Relaxed structures from a DFT study of Ni substituting for Al at the coincidence interface of NiAl(110) with Si-terminated 3C-SiC(111)

They can include metastable forms and reference structures, such as a clean host or a free molecule. Learned potentials proposed many of the starting structures, and made any amorphous part.

A slab (Al59C56Ni61Si56, net moment 13.6 μB), relaxed in r2SCAN with the first 48 atoms held:
232
Lattice="0 8.0993 0 -14.3177 0 0 0 0 33.24" pbc="T T F"
Si -14.271 0.016 14.029
Si -2.995 0.574 14.04
Si -0.983 2.911 14
Si -4.018 3.498 13.998
Si -13.252 5.197 14.044
Si -1.98 5.768 14.022
Si -5.034 6.35 14.031
Si -8.126 6.944 14.022
Si -6.059 1.154 14.105
Si -9.154 1.729 14.142
Si -12.248 2.318 14.051
Si -7.07 4.089 14.058
Si -10.185 4.643 14.057
Si -11.228 7.547 14.056
C -2.678 2.324 14.635
C -5.705 2.917 14.592
C -0.622 4.632 14.622
C -3.672 5.217 14.618
C -12.92 6.954 14.571
C -1.64 7.537 14.625
C -4.682 0.003 14.721
C -10.888 1.192 14.744
C -13.958 1.771 14.692
C -8.787 3.513 14.713
C -11.867 4.051 14.686
C -6.752 5.821 14.674
C -9.829 6.373 14.699
C -7.776 0.564 14.789
Al -10.721 2.905 16.445
Ni -0.546 0.825 16.458
Ni -3.714 1.017 16.47
Al -13.605 2.851 16.503
Al -2.242 3.004 16.506
Al -5.167 3.062 16.527
Ni -9.293 4.966 16.465
Al -13.447 6.874 16.506
Al -2.092 6.977 16.52
Al -7.948 3.015 16.563
Ni -12.108 4.766 16.646
Ni -0.666 4.854 16.634
Ni -3.642 5.084 16.633
Ni -6.503 5.178 16.638
Al -10.624 6.894 16.598
Al -7.863 7.052 16.592
Al -5.022 7.127 16.579
Ni -11.882 0.852 16.651
Ni -6.678 0.978 16.685
Ni -9.283 0.918 16.761
Ni -3.723 5.183 5.095
Si -3.044 0.541 6.493
Si -6.113 1.126 6.51
Si -9.175 1.709 6.521
Si -12.238 2.284 6.516
Si -0.997 2.859 6.496
Si -4.066 3.452 6.502
Si -7.133 4.019 6.51
Si -10.192 4.599 6.524
Si -13.258 5.174 6.507
Si -2.034 5.745 6.494
Si -5.077 6.322 6.501
Si -8.154 6.916 6.513
Si -11.215 7.493 6.516
Si -14.285 8.064 6.503
C -7.809 0.558 7.121
C -10.873 1.136 7.123
C -13.943 1.71 7.101
C -2.701 2.287 7.089
C -5.764 2.868 7.106
C -8.828 3.449 7.131
C -11.892 4.026 7.12
C -0.647 4.606 7.087
C -6.784 5.766 7.102
C -9.85 6.344 7.122
C -12.915 6.918 7.109
C -1.671 7.491 7.086
C -4.744 8.072 7.095
C -3.719 5.181 7.205
Si -7.802 0.566 9.025
Si -10.869 1.143 9.026
Si -13.942 1.716 9.005
Si -2.697 2.297 8.997
Si -5.76 2.877 9.017
Si -8.823 3.454 9.034
Si -11.889 4.032 9.024
Si -0.644 4.612 8.997
Si -3.713 5.191 9.045
Si -6.778 5.771 9.011
Si -9.845 6.351 9.025
Si -12.913 6.924 9.014
Si -1.669 7.499 8.997
Si -4.736 8.08 9.004
C -12.57 0.569 9.632
C -1.328 1.145 9.607
C -4.396 1.722 9.623
C -13.593 3.459 9.617
C -2.339 4.037 9.617
C -5.419 4.621 9.637
C -8.477 5.202 9.638
C -11.542 5.778 9.638
C -0.295 6.354 9.616
C -3.366 6.939 9.629
C -6.435 7.513 9.631
C -9.501 8.096 9.647
C -7.458 2.304 9.655
C -10.522 2.881 9.656
Si -9.499 0.006 11.546
Si -12.574 0.575 11.528
Si -1.328 1.154 11.505
Si -4.392 1.73 11.526
Si -13.593 3.47 11.514
Si -2.336 4.05 11.504
Si -5.41 4.626 11.527
Si -8.472 5.2 11.534
Si -11.544 5.78 11.537
Si -0.291 6.361 11.518
Si -3.357 6.945 11.521
Si -6.424 7.522 11.529
Si -7.451 2.308 11.565
Si -10.518 2.886 11.559
C -14.276 0.018 12.128
C -3.024 0.587 12.14
C -0.976 2.895 12.114
C -4.033 3.478 12.107
C -13.239 5.202 12.131
C -1.989 5.793 12.118
C -5.06 6.376 12.137
C -8.129 6.953 12.146
C -6.089 1.149 12.178
C -9.153 1.736 12.213
C -12.23 2.316 12.157
C -7.108 4.059 12.156
C -10.169 4.632 12.161
C -11.192 7.531 12.159
Al -2.144 0.928 18.433
Ni -0.653 6.976 18.449
Al -13.556 0.882 18.499
Al -5.041 0.974 18.535
Ni -0.729 2.916 18.512
Ni -6.502 3.007 18.519
Ni -3.639 2.979 18.471
Ni -12.105 6.943 18.514
Ni -3.56 7.024 18.527
Ni -12.135 2.878 18.554
Ni -9.328 2.938 18.551
Al -13.573 4.925 18.568
Al -10.697 4.937 18.573
Al -7.898 4.996 18.586
Al -5.035 5.017 18.585
Al -2.147 4.975 18.552
Ni -9.273 7.007 18.613
Ni -6.452 7.056 18.615
Al -10.704 0.899 18.677
Al -7.891 0.951 18.699
Ni -3.565 0.917 20.498
Ni -0.721 0.933 20.484
Al -2.159 2.941 20.547
Al -2.128 7.005 20.548
Ni -12.183 0.934 20.602
Ni -6.415 0.91 20.624
Al -13.609 2.938 20.566
Al -10.732 2.949 20.612
Al -7.867 2.96 20.616
Al -5.01 2.951 20.572
Ni -12.169 4.964 20.573
Ni -9.3 4.978 20.594
Ni -6.431 4.983 20.605
Ni -3.568 4.973 20.597
Ni -0.719 4.968 20.578
Al -13.597 6.996 20.554
Al -10.74 6.987 20.617
Al -7.861 6.995 20.649
Al -4.985 7.005 20.6
Ni -9.301 0.92 20.692
Al -2.14 0.923 22.549
Al -13.628 0.923 22.581
Al -10.756 0.925 22.636
Al -7.848 0.923 22.639
Al -4.974 0.923 22.604
Ni -12.187 2.95 22.629
Ni -9.302 2.94 22.64
Ni -6.407 2.942 22.637
Ni -3.57 2.957 22.618
Ni -0.721 2.956 22.613
Al -13.603 4.976 22.592
Al -10.74 4.975 22.607
Al -7.849 4.97 22.639
Al -4.997 4.968 22.638
Al -2.153 4.972 22.616
Ni -12.189 7.009 22.622
Ni -3.567 6.986 22.635
Ni -0.72 6.99 22.599
Ni -9.306 7.006 22.657
Ni -6.402 6.99 22.664
Ni -12.191 0.925 24.622
Ni -9.303 0.922 24.634
Ni -6.417 0.92 24.61
Ni -3.548 0.922 24.582
Ni -0.724 0.924 24.596
Al -13.607 2.946 24.634
Al -10.744 2.949 24.642
Al -2.135 2.948 24.619
Al -7.868 2.951 24.634
Ni -12.179 4.967 24.609
Ni -9.314 4.973 24.607
Ni -0.706 4.967 24.611
Al -13.606 6.996 24.629
Al -10.75 6.996 24.643
Al -7.872 6.995 24.644
Al -2.126 6.996 24.621
Al -4.992 2.96 24.687
Ni -6.406 4.978 24.682
Ni -3.578 4.976 24.676
Al -4.987 6.985 24.702
Ni -9.317 2.945 26.549
Ni -6.517 2.92 26.539
Ni -3.475 2.919 26.535
Ni -6.52 7.034 26.547
Ni -3.462 7.033 26.543
Ni -0.697 6.995 26.549
Ni -12.177 2.943 26.551
Ni -0.702 2.95 26.552
Ni -12.178 6.999 26.551
Ni -9.323 7.002 26.555
Al -13.607 0.923 26.741
Al -10.745 0.924 26.741
Al -7.873 0.927 26.748
Al -4.988 0.925 26.7
Al -2.125 0.927 26.747
Al -13.592 4.972 26.735
Al -10.743 4.972 26.733
Al -7.891 4.974 26.719
Al -2.122 4.972 26.724
